Relaxed surfaces of CoTe3 (P21/c)

Miller indices refer to the conventional cell with roughly a = 9.4 Å, b = 6.3 Å, c = 6.6 Å, beta = 91.8°. A slab's termination, or an adsorbate's site, needn't be the most stable one. Unless it was free, the lattice is the bulk crystal's, which may come from another functional.

A (100) slab (8 Co and 24 Te atoms, net moment 1.9 μB), relaxed in r2SCAN+rVV10:
32
Lattice="6.2626 0 0 0 6.4273 0 0 0 31.65" pbc="T T F"
Te 2.302 0.361 7.118
Te 1.072 4.27 7.171
Te 5.309 0.062 8.682
Te 3.993 3.225 8.721
Co 6.251 4.218 9.525
Co 3.093 0.911 9.551
Te 0.8 1.857 10.175
Te 2.287 5.056 10.274
Te 3.951 1.007 11.906
Te 5.413 4.221 11.899
Co 6.252 1.919 12.608
Co 3.129 5.121 12.648
Te 2.239 2.821 13.4
Te 0.872 6.051 13.389
Te 5.209 2.217 15.001
Te 4.187 5.432 15.015
Te 2.078 0.245 16.611
Te 1.056 3.458 16.597
Te 4.003 2.838 18.223
Te 5.37 6.068 18.213
Co 3.12 0.543 19.004
Co 6.261 3.769 18.964
Te 0.82 1.455 19.706
Te 2.281 4.668 19.713
Te 5.418 3.833 21.338
Te 3.931 0.605 21.437
Co 6.224 1.55 22.061
Co 3.12 4.671 22.087
Te 2.177 2.4 22.93
Te 0.862 5.664 22.891
Te 4.203 4.619 24.441
Te 5.434 2.1 24.494
